Relaxed structures from a DFT study of the aqueous cleavage of the Si-Si bond of Si(SiH3)2(OH)-SiH3 (a cluster model of silicon) by two HF; 3 further explicit waters, its parts already together

They can include metastable forms and fragments. Learned potentials proposed many of the starting structures.

The reactants' complex (2 F, 18 H, 4 O and 4 Si atoms, singlet), relaxed in B3LYP-D4 in a continuum of water:
28
pbc="F F F"
O -0.289 0.618 -0.696
Si 1.338 0.807 -0.308
Si 2.622 1.073 -2.262
Si 1.463 2.742 1.018
Si 2.152 -1.035 0.913
F -1.065 -3.021 0.075
F -1.274 -1.549 -1.701
O -3.671 -0.614 -0.977
O -1.688 -1.542 2.247
O -2.337 0.518 0.891
H -0.586 -0.21 -1.172
H 2.512 -0.128 -3.134
H 2.172 2.26 -3.038
H 4.051 1.259 -1.891
H 0.652 2.584 2.254
H 0.965 3.929 0.273
H 2.88 2.977 1.402
H 3.569 -0.772 1.283
H 1.369 -1.24 2.16
H 2.101 -2.285 0.109
H -1.414 -2.153 1.522
H -1.15 -2.368 -0.743
H -4.062 -0.014 -1.632
H -2.861 -0.989 -1.404
H -2.087 -0.278 1.505
H -0.883 -1.389 2.768
H -2.983 0.129 0.188
H -1.496 0.692 0.348

The products' complex (2 F, 18 H, 4 O and 4 Si atoms, singlet), relaxed in B3LYP-D4 in a continuum of water:
28
pbc="F F F"
O -0.908 0.011 0.232
Si -1.901 -0.152 -1.064
Si -1.419 1.595 -2.567
Si -1.859 -2.349 -1.925
Si 2.236 0.006 -0.947
F -3.441 0.089 -0.542
F 1.513 -0.982 3.512
O -0.314 -2.009 1.779
O 1.899 1.348 3.083
O 0.055 2.277 1.414
H -0.685 -0.777 0.821
H -0.207 1.253 -3.353
H -1.178 2.859 -1.823
H -2.559 1.786 -3.501
H -0.585 -2.588 -2.648
H -2.992 -2.537 -2.868
H -1.982 -3.333 -0.816
H 1.709 1.388 -1.041
H 3.61 -0.025 -1.512
H 2.285 -0.425 0.469
H 1.206 1.72 2.457
H 1.376 -0.913 -1.727
H 0.378 -1.694 2.402
H 0.106 -2.718 1.267
H 1.831 1.868 3.899
H 1.669 0.025 3.336
H -0.316 1.484 0.955
H 0.475 2.795 0.71

An intermediate (2 F, 18 H, 4 O and 4 Si atoms, singlet), relaxed in B3LYP-D4 in a continuum of water:
28
pbc="F F F"
O -0.793 -0.427 -0.989
Si 0.069 0.97 -0.446
Si 2.34 1.251 -0.991
Si -0.867 2.411 1.157
Si -0.683 2.385 -2.308
F 0.567 -0.199 0.991
F 0.144 -4.07 0.133
O -1.772 -2.336 0.357
O 1.825 -2.464 0.638
O -1.312 -1.232 2.608
H -1.239 -0.341 -1.845
H 3.306 0.463 -0.175
H 2.585 0.904 -2.421
H 2.689 2.691 -0.833
H -2.335 2.162 1.248
H -0.698 3.825 0.714
H -0.318 2.304 2.538
H -0.653 1.724 -3.654
H -2.083 2.905 -2.174
H 0.17 3.606 -2.45
H 2.45 -2.348 -0.096
H 1.372 -1.585 0.758
H -1.676 -1.996 1.326
H -1.387 -1.562 -0.219
H -0.528 -0.777 2.223
H 0.917 -3.374 0.337
H -0.967 -1.8 3.314
H -1.124 -3.093 0.259

An intermediate (2 F, 18 H, 4 O and 4 Si atoms, singlet), relaxed in B3LYP-D4 in a continuum of water:
28
pbc="F F F"
O 0.386 0.687 -0.181
Si 1.031 0.39 -1.676
Si 2.399 2.213 -2.251
Si -0.665 -0.227 -3.195
Si -2.575 -0.282 0.576
F 2.023 -0.908 -1.519
F 1.608 -2.2 1.987
O 1.399 0.376 2.162
O -0.65 0.833 3.601
O -0.124 -2.633 0.394
H -0.528 0.25 0.038
H 1.549 3.414 -2.457
H 3.14 1.92 -3.505
H 3.37 2.481 -1.158
H -0.089 -0.284 -4.565
H -1.746 0.791 -3.171
H -1.225 -1.558 -2.851
H -3.491 -1.487 0.652
H -2.853 0.298 1.96
H -3.449 0.647 -0.24
H -1.434 0.673 3.038
H 0.846 -2.41 1.303
H 1.547 -0.615 2.18
H 1.081 0.574 1.212
H -0.764 -1.868 0.38
H -0.72 1.761 3.878
H -0.652 -3.413 0.632
H 0.588 0.577 2.775
